Relaxed structures: P-1 Te3SeO8(001) on Pnma SnSe(100)

2 cells of Te3SeO8(001) on 3 of SnSe(100), with [100] along [001]; the film is strained by −4.2% and −4.7% in the plane and +2.8% along its normal. The learned potential PET-MAD placed the film on the substrate, for up to three pairs of terminations. DFT then relaxed up to 6 Å on each side of the interface, with the rest of the substrate held and the rest of the film rigid, and the same atoms of each slab alone.

The interface (64 O, 32 Se, 24 Sn and 24 Te atoms), relaxed in r2SCAN+rVV10:
144
Lattice="0 4.6081 0 -12.3366 0 0 0 0 57.6" pbc="T T F"
Sn -9.268 4.126 6.542
Sn -5.156 4.126 6.542
Sn -1.044 4.126 6.542
Se -11.324 2.27 6.848
Se -7.212 2.27 6.848
Se -3.1 2.27 6.848
Se -9.27 4.575 9.245
Se -5.158 4.575 9.245
Se -1.046 4.575 9.245
Sn -11.327 1.81 9.547
Sn -7.215 1.81 9.547
Sn -3.103 1.81 9.547
Sn -9.252 2.869 12.306
Sn -5.14 2.869 12.306
Sn -1.028 2.869 12.306
Se -11.309 0.089 12.642
Se -7.196 0.089 12.642
Se -3.084 0.089 12.642
Se -9.252 2.393 15.031
Se -5.14 2.393 15.031
Se -1.028 2.393 15.031
Sn -11.309 0.565 15.367
Sn -7.196 0.565 15.367
Sn -3.084 0.565 15.367
Sn -9.252 4.043 18.049
Sn -5.14 4.043 18.049
Sn -1.028 4.043 18.049
Se -11.309 2.216 18.385
Se -7.196 2.216 18.385
Se -3.084 2.216 18.385
Se -9.252 4.519 20.774
Se -5.14 4.519 20.774
Se -1.028 4.519 20.774
Sn -11.309 1.739 21.11
Sn -7.196 1.739 21.11
Sn -3.084 1.739 21.11
Sn -1.065 2.807 23.848
Sn -9.221 2.787 23.86
Sn -5.148 2.83 23.869
Se -11.307 0.028 24.054
Se -7.205 0.047 24.21
Se -3.095 0.058 24.194
Se -9.276 2.335 26.563
Se -5.164 2.356 26.563
Se -1.008 2.373 26.556
Sn -11.341 0.422 26.71
Sn -7.229 0.498 26.916
Sn -3.072 0.58 26.886
O -9.485 0.234 29.511
O -3.335 2.463 29.494
Se -4.561 3.623 29.731
Se -10.718 1.368 29.793
O -11.961 0.372 30.418
O -5.807 2.643 30.388
Te -2.118 1.348 30.94
Te -8.289 3.647 30.939
O -7.176 0.575 30.963
O -1.03 2.905 30.977
O -4.027 4.436 31.127
O -10.182 2.148 31.207
Te -5.967 1.496 32.243
Te -12.145 3.814 32.267
O -3.235 1.989 32.387
O -9.388 4.303 32.392
O -1.214 0.482 32.512
O -7.382 2.765 32.489
Te -9.509 1.151 33.74
Te -3.352 3.448 33.738
O -11.354 0.608 33.761
O -5.192 2.908 33.757
O -6.983 0.698 33.855
O -0.82 3.013 33.865
O -8.989 0.013 35.187
O -4.631 0.124 35.238
O -2.82 2.317 35.187
O -10.799 2.428 35.238
Te -0.313 1.845 35.291
Te -6.481 4.149 35.291
O -2.449 0.2 36.482
O -8.617 2.504 36.482
O -6.544 1.078 36.562
O -0.376 3.382 36.562
Te -3.835 1.464 36.759
Te -10.003 3.768 36.759
O -11.916 0.992 37.769
O -5.747 3.296 37.769
O -8.721 0.085 38.002
Te -7.65 1.663 38.034
O -2.553 2.389 38.002
Te -1.482 3.967 38.034
O -3.949 0.315 38.689
O -10.117 2.619 38.689
Se -11.421 1.671 39.26
Se -5.253 3.975 39.26
O -6.424 0.581 39.512
O -0.256 2.885 39.512
O -1.725 0.331 40.983
O -7.894 2.635 40.983
Se -2.889 1.556 41.233
Se -9.057 3.86 41.233
O -4.197 0.612 41.799
O -10.366 2.916 41.799
O -11.758 0.835 42.483
Te -6.659 1.559 42.454
O -5.59 3.139 42.483
Te -0.491 3.863 42.454
O -2.398 2.235 42.723
O -8.566 4.539 42.723
Te -10.473 1.755 43.726
Te -4.305 4.059 43.726
O -7.771 2.131 43.928
O -1.603 4.435 43.928
O -5.687 0.718 44.003
O -11.855 3.022 44.003
Te -1.664 1.369 45.196
Te -7.832 3.673 45.196
O -3.51 0.778 45.255
O -11.479 0.902 45.3
O -9.679 3.082 45.255
O -5.311 3.206 45.3
O -1.143 0.199 46.626
O -7.311 2.503 46.626
O -9.121 0.279 46.756
Te -4.81 2.057 46.76
O -2.953 2.583 46.756
Te -10.978 4.361 46.76
O -6.922 0.438 47.989
O -0.754 2.742 47.989
O -11.068 1.221 48.115
O -4.899 3.525 48.115
Te -8.346 1.709 48.238
Te -2.178 4.013 48.238
O -4.106 1.075 49.343
O -10.274 3.38 49.343
O -0.957 0.319 49.536
O -7.126 2.623 49.536
Te -12.189 1.868 49.569
Te -6.02 4.172 49.569
O -8.519 0.578 50.114
O -2.35 2.882 50.114
Se -3.592 1.885 50.747
Se -9.76 4.189 50.747
O -10.99 0.706 51.03
O -4.822 3.01 51.03

The strained slab of P-1 Te3SeO8(001) alone (64 O, 8 Se and 24 Te atoms), relaxed in r2SCAN+rVV10:
96
Lattice="0 4.6081 0 -12.3366 0 0 0 0 35.84" pbc="T T F"
O -9.519 0.171 7.166
O -3.351 2.476 7.165
Se -10.741 1.315 7.417
Se -4.573 3.62 7.416
O -11.993 0.348 8.071
O -5.824 2.653 8.071
Te -2.147 1.337 8.612
Te -8.315 3.642 8.612
O -7.227 0.588 8.651
O -1.058 2.892 8.65
O -10.222 2.136 8.812
O -4.053 4.439 8.812
Te -6 1.495 9.927
Te -12.169 3.799 9.927
O -3.258 1.981 10.063
O -9.427 4.285 10.063
O -1.235 0.47 10.179
O -7.403 2.773 10.179
O -11.383 0.596 11.436
Te -9.542 1.134 11.413
O -5.214 2.9 11.436
Te -3.373 3.439 11.413
O -7.012 0.697 11.538
O -0.844 3.001 11.538
O -9.015 0.005 12.864
O -4.657 0.116 12.915
O -2.847 2.309 12.864
O -10.826 2.42 12.915
Te -0.34 1.837 12.969
Te -6.508 4.141 12.969
O -2.475 0.192 14.159
O -6.571 1.07 14.239
O -8.644 2.496 14.159
O -0.403 3.374 14.239
Te -3.862 1.456 14.436
Te -10.03 3.76 14.436
O -11.943 0.984 15.447
O -5.774 3.288 15.447
O -8.748 0.077 15.68
Te -7.677 1.655 15.712
O -2.58 2.381 15.68
Te -1.508 3.959 15.712
O -3.976 0.307 16.366
O -10.144 2.611 16.366
Se -11.448 1.663 16.937
Se -5.28 3.967 16.937
O -6.451 0.573 17.189
O -0.282 2.877 17.189
O -1.752 0.323 18.66
O -7.921 2.627 18.66
Se -2.916 1.548 18.91
Se -9.084 3.852 18.91
O -4.224 0.604 19.476
O -10.392 2.908 19.476
Te -6.686 1.551 20.131
Te -0.518 3.855 20.131
O -11.785 0.827 20.16
O -5.617 3.131 20.16
O -2.425 2.227 20.4
O -8.593 4.531 20.4
Te -10.5 1.747 21.403
Te -4.332 4.051 21.403
O -7.798 2.123 21.605
O -1.63 4.427 21.605
O -5.714 0.71 21.681
O -11.882 3.014 21.681
O -3.537 0.77 22.932
Te -1.691 1.361 22.874
O -9.706 3.074 22.932
Te -7.859 3.665 22.874
O -11.506 0.894 22.977
O -5.338 3.198 22.977
O -1.17 0.191 24.303
O -7.338 2.495 24.303
O -9.148 0.271 24.433
Te -4.837 2.049 24.438
O -2.979 2.575 24.433
Te -11.005 4.353 24.438
O -6.949 0.43 25.666
O -0.781 2.734 25.666
O -11.095 1.213 25.793
O -4.926 3.517 25.793
Te -8.373 1.701 25.915
Te -2.205 4.005 25.915
O -4.133 1.067 27.021
O -10.301 3.372 27.021
O -0.984 0.311 27.213
Te -12.216 1.86 27.247
O -7.153 2.615 27.213
Te -6.047 4.164 27.247
O -8.546 0.57 27.791
O -2.377 2.874 27.791
Se -3.619 1.877 28.424
Se -9.787 4.181 28.424
O -11.017 0.698 28.708
O -4.849 3.002 28.708
